Relaxed structures from a DFT study of the etch step (*O)3SiCl + HF(g) → (*O)2SiClF + *OH (HF breaking the Si-O back bond) on amorphous SiO2 with 4.1 OH per nm²

They can include metastable forms, forms that only their symmetry keeps from distorting, and reference structures, such as a clean host or a free molecule. Many lattices were held, and may come from another functional. Learned potentials proposed many of the starting structures, and made any amorphous part.

A slab (1 Cl, 1 F, 12 H, 59 O and 29 Si atoms), relaxed in r2SCAN+rVV10 with the first 34 atoms held:
102
Lattice="12.0481 0 0 -0.1842 12.0409 0 0 0 25" pbc="T T F"
H 6.495 8.504 6
H 1.397 2.37 6.221
H 5.891 4.253 6.189
H 11.44 11.547 6.236
O 0.269 11.59 6.618
O 0.771 2.226 6.933
O 8.161 3.645 7.092
H 10.634 4.226 7.212
Si 6.606 3.958 7.436
Si 6.571 8.685 7.449
Si 0.771 0.764 7.654
O 7.192 10.182 7.744
H 2.94 4.14 7.884
Si 9.444 3.98 8.027
O 5.941 2.668 8.148
O 7.549 7.546 8.092
O 5.076 8.57 8.086
O 2.237 0.405 8.21
O 6.488 5.182 8.481
O 9.145 0.083 8.704
O 11.695 0.874 8.784
O 9.067 5.368 8.81
O 3.884 10.753 8.875
O 9.703 2.679 8.951
Si 7.654 6.183 8.968
Si 7.948 10.878 9
Si 3.326 0.06 9.346
Si 10.2 1.178 9.301
Si 4.285 9.267 9.312
O 8.806 9.659 9.647
O 2.968 8.441 9.835
O 6.863 11.426 10.101
O 5.329 9.28 10.562
O 2.308 11.819 10.685
Si 2.951 4.265 9.351
O 2.958 5.864 9.496
Si 5.348 2.517 9.645
O 4.478 1.15 9.658
O 4.322 3.707 10.001
O 1.722 3.565 10.183
O 7.358 6.473 10.525
O 6.604 2.639 10.643
Si 2.861 7.021 10.589
O 10.263 1.035 10.906
Si 9.272 9.534 11.196
O 1.448 6.8 11.354
O 10.817 9.914 11.396
O 4.166 7.031 11.568
Si 1.286 3.242 11.725
Si 7.156 11.563 11.707
O 11.724 3.057 11.786
O 9.011 8.058 11.772
O 9.044 3.151 11.891
Si 4.994 8.398 11.913
Si 10.366 2.203 12.034
Si 7.509 2.573 11.988
Si 7.701 7.12 11.954
O 8.377 10.563 12.074
Si 2.067 0.269 12.158
O 7.763 0.985 12.178
O 2.043 1.896 12.259
O 0.374 11.783 12.337
O 6.439 7.995 12.502
O 1.687 4.525 12.663
Si 11.636 10.425 12.689
Si 1.212 6.077 12.79
O 5.976 11.171 12.755
O 4.03 9.232 12.901
O 8.047 6.03 13.073
O 0.582 9.22 13.09
O 6.689 3.249 13.182
O 2.818 11.6 13.279
O 11.73 6.138 13.351
O 10.408 1.505 13.49
O 2.031 7.045 13.832
H 7.194 3.654 13.912
O 10.639 10.876 13.9
Si 3.448 10.28 13.99
Si 1.287 8.425 14.324
H 7.976 9.797 14.266
Si 6.144 11.033 14.377
Si 10.727 0.329 14.551
Si 8.281 6.123 14.677
O 7.15 9.803 14.771
Si 11.315 6.546 14.89
O 9.734 6.802 14.948
O 2.372 9.469 14.913
O 6.908 0.351 15.047
O 4.668 10.738 14.951
O 8.224 4.554 15.099
O 0.091 0.593 15.299
O 0.097 7.907 15.308
H 7.063 7.909 15.329
O 7.149 6.951 15.463
O 9.508 0.286 15.617
H 0.288 1.481 15.608
O 11.706 5.34 15.908
H 8.205 4.256 16.011
Si 8.046 0.642 16.147
F 7.977 2.187 16.489
H 0.364 5.51 16.535
Cl 7.502 11.688 17.864
